Relaxed point defects in Mo9Hf3N16 (P2/m)

Each is one defect in a periodic cell, named by the atoms that it adds and removes. Nearby atoms may have rearranged, and its site needn't be the most stable one. Unless it was free, the lattice is the bulk crystal's, which may come from another functional.

O in place of one N atom (Hf12Mo36N63O, net moment 5.2 μB), relaxed in r2SCAN:
112
Lattice="9.9378 0 -0.0546 14.8111 0 10.5845 0 -11.7657 0" pbc="T T T"
Hf 4.972 -8.884 -0.028
Mo 4.968 -5.882 -0.026
Hf 4.971 -2.88 -0.026
N 4.04 -10.325 1.33
N 9.069 -10.3 1.296
N 4.073 -7.344 1.3
N 9.004 -7.329 1.289
N 11.411 -5.88 1.325
N 4.074 -4.416 1.302
N 9.006 -4.433 1.29
N 9.069 -1.462 1.296
N 4.04 -1.437 1.33
N 6.454 -11.764 1.354
O 11.422 -11.763 1.415
N 6.483 -8.827 1.447
N 11.45 -8.833 1.423
N 6.45 -5.879 1.416
N 6.483 -2.935 1.448
N 11.45 -2.929 1.423
Mo 8.178 -11.764 2.527
Mo 13.147 -11.764 2.55
Mo 13.13 -8.824 2.533
Mo 13.124 -5.881 2.492
Mo 13.129 -2.938 2.534
Mo 8.161 -8.823 2.557
Mo 8.15 -5.881 2.554
Mo 8.162 -2.94 2.558
Mo 5.673 -10.293 2.684
Mo 10.64 -10.28 2.692
Mo 5.67 -7.354 2.698
Mo 10.633 -7.352 2.65
Mo 5.671 -4.408 2.701
Mo 10.633 -4.41 2.651
Mo 5.673 -1.469 2.685
Mo 10.64 -1.482 2.692
N 8.963 -10.292 3.816
N 13.934 -10.299 3.797
N 8.955 -7.351 3.811
N 13.916 -7.342 3.776
N 8.955 -4.412 3.812
N 13.915 -4.42 3.778
N 8.963 -1.47 3.816
N 13.934 -1.462 3.797
N 6.563 -11.764 3.933
N 11.522 -11.764 3.932
N 11.503 -8.811 3.941
N 11.514 -5.881 3.903
N 11.503 -2.951 3.942
N 6.541 -8.832 3.968
N 6.546 -5.881 3.964
N 6.541 -2.931 3.969
Hf 17.349 -10.297 5.245
Hf 17.349 -1.467 5.246
Hf 12.372 -10.29 5.271
Hf 7.409 -7.354 5.294
Hf 12.375 -7.345 5.267
Hf 7.409 -4.41 5.295
Hf 12.374 -4.417 5.268
Hf 12.371 -1.472 5.271
N 13.246 -8.808 6.586
N 18.217 -8.83 6.566
N 13.236 -5.881 6.625
N 18.209 -5.882 6.569
N 13.246 -2.955 6.586
N 18.218 -2.934 6.567
N 13.234 0.001 6.576
N 18.206 0.001 6.604
N 10.822 -10.287 6.74
N 15.806 -10.304 6.719
N 15.8 -7.353 6.716
N 15.8 -4.412 6.716
N 10.822 -1.477 6.741
N 15.807 -1.461 6.719
N 10.835 -7.342 6.757
N 10.834 -4.422 6.759
Mo 14.111 -10.288 7.837
Mo 19.082 -7.355 7.836
Mo 19.082 -4.41 7.838
Mo 14.111 -1.476 7.837
Mo 19.087 -10.291 7.853
Mo 14.122 -7.353 7.875
Mo 14.121 -4.41 7.875
Mo 19.087 -1.473 7.854
Mo 11.625 -8.819 8.002
Mo 16.592 -8.826 7.972
Mo 11.626 -5.882 8.04
Mo 16.604 -5.882 7.974
Mo 11.625 -2.945 8.003
Mo 16.593 -2.939 7.972
Mo 11.622 0.001 7.989
Mo 16.591 0.001 8.013
N 13.305 -8.825 9.108
N 18.269 -8.826 9.089
N 18.297 -5.884 9.119
N 13.305 -2.939 9.109
N 18.269 -2.939 9.09
N 13.32 0.001 9.088
N 15.699 -10.296 9.244
N 20.718 -10.319 9.209
N 15.751 -7.33 9.237
N 20.677 -7.344 9.235
N 13.333 -5.882 9.212
N 15.75 -4.433 9.237
N 20.678 -4.421 9.237
N 15.699 -1.468 9.244
N 20.718 -1.445 9.21
N 18.301 0.001 9.191
Mo 24.656 0 10.474
Mo 19.782 -11.764 10.552
Hf 14.816 -8.768 10.578
Mo 14.803 -5.887 10.572
Hf 14.817 -2.998 10.577
